Relaxed structures from a DFT study of a free-standing (101) film of 7 cation layers cut from non-polar orthorhombic (Pbcn) HfO2; indexed on a 4.9 × 5.7 × 5.2 Å cell, bare

They can include metastable forms, forms that only their symmetry keeps from distorting, and reference structures, such as a clean host or a free molecule. Many lattices were held, and may come from another functional. Learned potentials proposed many of the starting structures, and made any amorphous part.

A film (14 Hf and 28 O atoms), relaxed in r2SCAN+rVV10:
42
Lattice="5.7082 0 0 0 7.1478 0 0 0 25.5" pbc="T T F"
O 0.722 0.339 6.993
O 3.259 6.454 7.311
O 0.026 4.067 7.353
O 2.537 3.749 7.633
Hf 0.952 2.2 7.662
Hf 1.414 5.691 7.667
O 4.859 1.97 8.6
Hf 4.177 3.941 8.79
Hf 3.862 0.176 8.973
O 2.175 1.467 9.016
O 5.249 5.782 9.268
O 2.313 5.838 9.486
O 0.655 3.537 10.363
O 3.465 3.482 10.672
Hf 0.938 5.465 10.934
O 3.525 0.639 11.045
Hf 1.845 1.992 10.967
O 0.63 0.397 11.263
O 5.08 5.48 12.314
O 2.232 5.299 12.483
Hf 4.707 0.363 12.654
Hf 3.845 3.912 12.681
O 2.267 2.508 12.903
O 5.141 2.38 12.987
O 0.596 0.28 14.126
O 3.507 0.076 14.26
Hf 1.851 5.862 14.402
Hf 0.942 2.359 14.451
O 3.484 4.37 14.683
O 0.652 4.309 14.989
O 5.084 2.165 15.883
O 2.184 1.871 15.98
Hf 3.95 0.537 16.303
O 2.331 6.312 16.345
Hf 4.393 4.034 16.511
O 5.09 5.993 16.769
O 2.786 4.11 17.776
Hf 1.164 5.662 17.762
Hf 1.731 2.165 17.872
O 0.244 3.778 17.945
O 3.542 1.381 18.049
O 1.026 0.349 18.507

A film (14 Hf and 28 O atoms), relaxed in r2SCAN+rVV10:
42
Lattice="5.7082 0 0 0 7.1478 0 0 0 25.6" pbc="T T F"
O 0.954 0.337 6.989
O 3.472 6.454 7.419
O 0.184 4.056 7.528
Hf 1.661 5.671 7.619
Hf 1.104 2.175 7.728
O 2.724 3.727 7.709
O 5.024 1.854 8.709
Hf 4.335 3.814 8.963
O 2.272 1.52 9.141
Hf 3.897 0.152 9.16
O 2.154 5.955 9.506
O 5.057 5.683 9.575
O 0.613 3.525 10.483
O 3.44 3.472 10.796
Hf 0.903 5.471 11.028
Hf 1.815 1.984 11.09
O 3.475 0.62 11.206
O 0.577 0.403 11.357
O 5.091 5.467 12.479
O 2.218 5.314 12.583
Hf 4.682 0.344 12.799
Hf 3.817 3.918 12.8
O 2.217 2.525 13.016
O 5.092 2.37 13.12
O 0.577 0.286 14.242
O 3.476 0.07 14.393
Hf 1.816 5.854 14.509
Hf 0.903 2.366 14.571
O 3.44 4.365 14.803
O 0.614 4.312 15.116
O 5.056 2.154 16.022
O 2.154 1.882 16.094
Hf 3.897 0.537 16.439
O 2.273 6.317 16.458
Hf 4.335 4.023 16.636
O 5.026 5.983 16.89
O 2.725 4.11 17.891
Hf 1.105 5.662 17.872
Hf 1.663 2.166 17.981
O 0.185 3.78 18.071
O 3.475 1.383 18.181
O 0.957 0.352 18.611

A film (14 Hf and 28 O atoms), relaxed in r2SCAN+rVV10:
42
Lattice="5.7082 0 0 0 7.1478 0 0 0 25.4" pbc="T T F"
O 0.811 0.31 6.99
O 3.337 6.441 7.343
O 0.106 4.034 7.385
Hf 1.029 2.168 7.663
O 2.624 3.729 7.659
Hf 1.505 5.663 7.671
O 4.946 1.917 8.628
Hf 4.264 3.881 8.832
Hf 3.907 0.148 9.025
O 2.239 1.466 9.037
O 5.254 5.738 9.317
O 2.311 5.859 9.508
O 0.67 3.526 10.402
O 3.493 3.468 10.701
Hf 1.864 1.97 10.982
Hf 0.953 5.461 10.961
O 3.538 0.621 11.093
O 0.626 0.396 11.284
O 5.108 5.46 12.358
O 2.261 5.308 12.504
Hf 4.713 0.334 12.714
Hf 3.848 3.911 12.711
O 2.255 2.516 12.911
O 5.101 2.357 13.069
O 0.631 0.279 14.13
O 3.538 0.048 14.335
Hf 1.862 5.847 14.435
Hf 0.953 2.361 14.456
O 3.488 4.35 14.72
O 0.672 4.292 15.02
O 2.327 1.987 15.903
O 5.268 2.058 16.121
Hf 3.888 0.513 16.406
O 2.206 6.363 16.383
Hf 4.211 3.902 16.601
O 4.895 5.873 16.792
Hf 1.45 2.146 17.728
Hf 0.983 5.638 17.739
O 2.57 4.085 17.76
O 0.059 3.771 18.039
O 3.294 1.382 18.073
O 0.761 0.351 18.41
